Relaxed surfaces of LiRhGa2 (Fm-3m)

Miller indices refer to the conventional cell with roughly a = 6.0 Å. A slab's termination, or an adsorbate's site, needn't be the most stable one. Unless it was free, the lattice is the bulk crystal's, which may come from another functional.

A (111) slab (12 Ga, 6 Li and 6 Rh atoms), relaxed in RPBE:
24
Lattice="4.3375 0 0 0 7.5128 0 0 0 24.9647" pbc="T T F"
Li 0 0.028 7.199
Ga 0 2.612 8.1
Ga 2.169 6.161 8.147
Rh 2.169 1.207 8.967
Rh 0 5.067 9.097
Ga 2.169 3.729 9.606
Ga 0 0.044 9.852
Li 0 2.563 10.718
Li 2.169 6.22 10.785
Ga 2.169 1.271 11.567
Ga 0 5.001 11.659
Rh 0 0 12.482
Rh 2.169 3.756 12.482
Ga 0 2.512 13.305
Ga 2.169 6.242 13.398
Li 2.169 1.293 14.18
Li 0 4.949 14.246
Ga 0 7.469 15.113
Ga 2.169 3.784 15.358
Rh 0 2.446 15.867
Rh 2.169 6.306 15.997
Ga 2.169 1.352 16.817
Ga 0 4.901 16.865
Li 0 7.485 17.766

A (111) slab with C added as an adsorbate (1 C, 24 Ga, 12 Li and 12 Rh atoms), relaxed in RPBE with the first 26 atoms held:
49
Lattice="4.3375 7.5128 0 -4.3375 7.5128 0 0 0 24.9647" pbc="T T F"
Li 0 0.028 5.949
Li 0 7.54 5.949
Ga 0 2.612 6.85
Ga -2.169 6.161 6.897
Ga 2.169 6.161 6.897
Ga 0 10.124 6.85
Rh -2.169 8.72 7.717
Rh 2.169 8.72 7.717
Rh 0 5.067 7.847
Rh 0 12.58 7.847
Ga -2.169 11.242 8.356
Ga 2.169 11.242 8.356
Ga 0 0.044 8.602
Ga 0 7.557 8.602
Li 0 2.563 9.468
Li -2.169 6.22 9.535
Li 2.169 6.22 9.535
Li 0 10.076 9.468
Ga -2.169 8.784 10.317
Ga 2.169 8.784 10.317
Ga 0 5.001 10.409
Ga 0 12.514 10.409
Rh 0 0 11.232
Rh -2.169 3.756 11.232
Rh 2.169 3.756 11.232
Rh 0 7.513 11.232
Ga 0 2.552 12.046
Ga 0 10.009 12.039
Ga -2.167 6.233 12.187
Ga 2.167 6.233 12.187
Li -2.239 8.778 12.899
Li 2.239 8.778 12.899
Li 0 12.403 12.926
Li 0 5.007 13.193
Ga 0 7.647 13.796
Ga 0 14.802 13.904
Ga -2.165 11.253 14.014
Ga 2.165 11.253 14.014
Rh 0 2.235 14.59
Rh 0 10.037 14.631
Rh -1.98 6.214 14.871
Rh 1.98 6.214 14.871
C 0 6.098 15.286
Ga -2.164 8.835 15.539
Ga 2.164 8.835 15.539
Ga 0 12.478 15.519
Ga 0 4.229 15.992
Li 0 14.977 16.497
Li 0 7.732 16.577

A (111) slab with C added as an adsorbate (1 C, 24 Ga, 12 Li and 12 Rh atoms), relaxed in RPBE with the first 26 atoms held:
49
Lattice="4.3375 7.5128 0 -4.3375 7.5128 0 0 0 24.9647" pbc="T T F"
Li 0 0.028 5.949
Li 0 7.54 5.949
Ga 0 2.612 6.85
Ga -2.169 6.161 6.897
Ga 2.169 6.161 6.897
Ga 0 10.124 6.85
Rh -2.169 8.72 7.717
Rh 2.169 8.72 7.717
Rh 0 5.067 7.847
Rh 0 12.58 7.847
Ga -2.169 11.242 8.356
Ga 2.169 11.242 8.356
Ga 0 0.044 8.602
Ga 0 7.557 8.602
Li 0 2.563 9.468
Li -2.169 6.22 9.535
Li 2.169 6.22 9.535
Li 0 10.076 9.468
Ga -2.169 8.784 10.317
Ga 2.169 8.784 10.317
Ga 0 5.001 10.409
Ga 0 12.514 10.409
Rh 0 0 11.232
Rh -2.169 3.756 11.232
Rh 2.169 3.756 11.232
Rh 0 7.513 11.232
Ga 0 2.489 11.976
Ga -2.185 6.273 12.133
Ga 2.185 6.275 12.139
Ga -0.001 10.019 12.109
Li -0.002 4.975 12.927
Li -2.193 8.784 13.003
Li 2.194 8.791 13.004
Li 0 12.543 12.971
Ga 0.004 7.441 13.821
Ga -2.093 11.266 14.017
Ga 2.08 11.269 14.035
Ga -0.001 14.949 14.053
Rh -0.007 2.736 14.486
Rh 2.14 6.244 14.744
Rh -2.135 6.25 14.731
Rh -0.006 9.857 14.729
Ga -0.001 5.023 15.562
Ga -0.018 12.279 15.607
Ga -2.272 8.763 15.793
Ga 2.261 8.77 15.796
C -0.007 1.303 15.857
Li -0.002 7.548 16.518
Li -0.012 14.567 16.843

A (111) slab with C added as an adsorbate (1 C, 24 Ga, 12 Li and 12 Rh atoms), relaxed in RPBE with the first 26 atoms held:
49
Lattice="4.3375 7.5128 0 -4.3375 7.5128 0 0 0 24.9647" pbc="T T F"
Li 0 0.028 5.949
Li 0 7.54 5.949
Ga 0 2.612 6.85
Ga -2.169 6.161 6.897
Ga 2.169 6.161 6.897
Ga 0 10.124 6.85
Rh -2.169 8.72 7.717
Rh 2.169 8.72 7.717
Rh 0 5.067 7.847
Rh 0 12.58 7.847
Ga -2.169 11.242 8.356
Ga 2.169 11.242 8.356
Ga 0 0.044 8.602
Ga 0 7.557 8.602
Li 0 2.563 9.468
Li -2.169 6.22 9.535
Li 2.169 6.22 9.535
Li 0 10.076 9.468
Ga -2.169 8.784 10.317
Ga 2.169 8.784 10.317
Ga 0 5.001 10.409
Ga 0 12.514 10.409
Rh 0 0 11.232
Rh -2.169 3.756 11.232
Rh 2.169 3.756 11.232
Rh 0 7.513 11.232
Ga 0.009 2.509 12.059
Ga -2.169 6.264 12.126
Ga -0.009 10.022 12.059
Ga 2.169 6.262 12.175
Li 2.169 8.844 12.916
Li -0.063 4.98 13.002
Li -2.169 8.752 13.035
Li 0.063 12.493 13.002
Ga 2.169 3.798 13.841
Ga 0.008 7.486 13.902
Ga -0.008 14.999 13.902
Ga -2.169 3.848 14.182
Rh -0.013 2.492 14.637
Rh 0.013 10.005 14.637
Rh 2.169 6.339 14.854
Rh -2.169 6.357 14.867
Ga 2.169 8.873 15.535
Ga 0.264 4.815 15.659
Ga -0.264 12.328 15.659
Ga -2.169 9.239 15.794
C -2.169 7.333 16.444
Li -4.297 7.482 16.601
Li -0.04 7.482 16.601

A (111) slab (24 Ga, 12 Li and 12 Rh atoms), relaxed in RPBE with the first 26 atoms held:
48
Lattice="4.3375 7.5128 0 -4.3375 7.5128 0 0 0 24.9647" pbc="T T F"
Li 0 0.028 5.949
Li 0 7.54 5.949
Ga 0 2.612 6.85
Ga -2.169 6.161 6.897
Ga 2.169 6.161 6.897
Ga 0 10.124 6.85
Rh -2.169 8.72 7.717
Rh 2.169 8.72 7.717
Rh 0 5.067 7.847
Rh 0 12.58 7.847
Ga -2.169 11.242 8.356
Ga 2.169 11.242 8.356
Ga 0 0.044 8.602
Ga 0 7.557 8.602
Li 0 2.563 9.468
Li -2.169 6.22 9.535
Li 2.169 6.22 9.535
Li 0 10.076 9.468
Ga -2.169 8.784 10.317
Ga 2.169 8.784 10.317
Ga 0 5.001 10.409
Ga 0 12.514 10.409
Rh 0 0 11.232
Rh -2.169 3.756 11.232
Rh 2.169 3.756 11.232
Rh 0 7.513 11.232
Ga 0 2.514 12.038
Ga 0 10.028 12.039
Ga -2.169 6.248 12.128
Ga 2.169 6.248 12.128
Li -2.168 8.806 12.922
Li 2.168 8.806 12.922
Li 0 4.956 12.978
Li 0 12.471 12.981
Ga 0 7.471 13.866
Ga 0 14.987 13.866
Ga -2.169 3.792 14.095
Ga 2.169 3.792 14.095
Rh 0 2.452 14.612
Rh 0 9.964 14.612
Rh -2.172 6.313 14.737
Rh 2.172 6.313 14.737
Ga 0 4.912 15.61
Ga -2.17 8.872 15.572
Ga 2.17 8.872 15.572
Ga 0 12.417 15.618
Li 0 7.499 16.505
Li 0 15.005 16.505

A (111) slab with CH3 added as an adsorbate (1 C, 24 Ga, 3 H, 12 Li and 12 Rh atoms), relaxed in RPBE with the first 26 atoms held:
52
Lattice="4.3375 7.5128 0 -4.3375 7.5128 0 0 0 24.9647" pbc="T T F"
Li 0 0.028 5.949
Li 0 7.54 5.949
Ga 0 2.612 6.85
Ga -2.169 6.161 6.897
Ga 2.169 6.161 6.897
Ga 0 10.124 6.85
Rh -2.169 8.72 7.717
Rh 2.169 8.72 7.717
Rh 0 5.067 7.847
Rh 0 12.58 7.847
Ga -2.169 11.242 8.356
Ga 2.169 11.242 8.356
Ga 0 0.044 8.602
Ga 0 7.557 8.602
Li 0 2.563 9.468
Li -2.169 6.22 9.535
Li 2.169 6.22 9.535
Li 0 10.076 9.468
Ga -2.169 8.784 10.317
Ga 2.169 8.784 10.317
Ga 0 5.001 10.409
Ga 0 12.514 10.409
Rh 0 0 11.232
Rh -2.169 3.756 11.232
Rh 2.169 3.756 11.232
Rh 0 7.513 11.232
Ga 0 2.526 12.042
Ga 0 10.023 12.038
Ga -2.159 6.245 12.101
Ga 2.159 6.245 12.101
Li -2.164 8.811 12.918
Li 2.164 8.812 12.918
Li 0.001 12.465 12.979
Li -0.001 4.962 13.082
Ga 0 14.997 13.847
Ga 0 7.468 13.924
Ga -2.159 3.792 14.189
Ga 2.159 3.79 14.184
Rh -0.001 2.432 14.607
Rh 0 9.975 14.61
Rh -2.19 6.319 14.669
Rh 2.191 6.318 14.668
Ga -2.155 8.839 15.556
Ga 2.154 8.837 15.556
Ga -0.001 12.454 15.597
Ga 0.003 4.849 15.724
Li 0 15.019 16.496
Li -0.003 7.343 16.575
C 0.007 5.091 17.776
H -0.892 4.593 18.164
H 0.904 4.589 18.162
H 0.009 6.11 18.213

A (111) slab with CH3 added as an adsorbate (1 C, 24 Ga, 3 H, 12 Li and 12 Rh atoms), relaxed in RPBE with the first 26 atoms held:
52
Lattice="4.3375 7.5128 0 -4.3375 7.5128 0 0 0 24.9647" pbc="T T F"
Li 0 0.028 5.949
Li 0 7.54 5.949
Ga 0 2.612 6.85
Ga -2.169 6.161 6.897
Ga 2.169 6.161 6.897
Ga 0 10.124 6.85
Rh -2.169 8.72 7.717
Rh 2.169 8.72 7.717
Rh 0 5.067 7.847
Rh 0 12.58 7.847
Ga -2.169 11.242 8.356
Ga 2.169 11.242 8.356
Ga 0 0.044 8.602
Ga 0 7.557 8.602
Li 0 2.563 9.468
Li -2.169 6.22 9.535
Li 2.169 6.22 9.535
Li 0 10.076 9.468
Ga -2.169 8.784 10.317
Ga 2.169 8.784 10.317
Ga 0 5.001 10.409
Ga 0 12.514 10.409
Rh 0 0 11.232
Rh -2.169 3.756 11.232
Rh 2.169 3.756 11.232
Rh 0 7.513 11.232
Ga 0 2.526 12.044
Ga 0 10.023 12.036
Ga -2.158 6.245 12.099
Ga 2.158 6.245 12.099
Li -2.16 8.812 12.919
Li 2.16 8.812 12.919
Li 0 12.466 12.977
Li 0 4.964 13.081
Ga 0 15.003 13.843
Ga 0 7.463 13.941
Ga -2.161 3.79 14.185
Ga 2.161 3.79 14.185
Rh 0 2.435 14.613
Rh 0 9.975 14.607
Rh -2.197 6.316 14.664
Rh 2.197 6.316 14.664
Ga -2.15 8.835 15.556
Ga 2.15 8.835 15.556
Ga 0 12.452 15.597
Ga 0 4.835 15.725
Li 0 15.023 16.485
Li 0 7.319 16.619
C 0 5.244 17.765
H -0.907 5.778 18.094
H 0.907 5.778 18.094
H 0 4.274 18.28
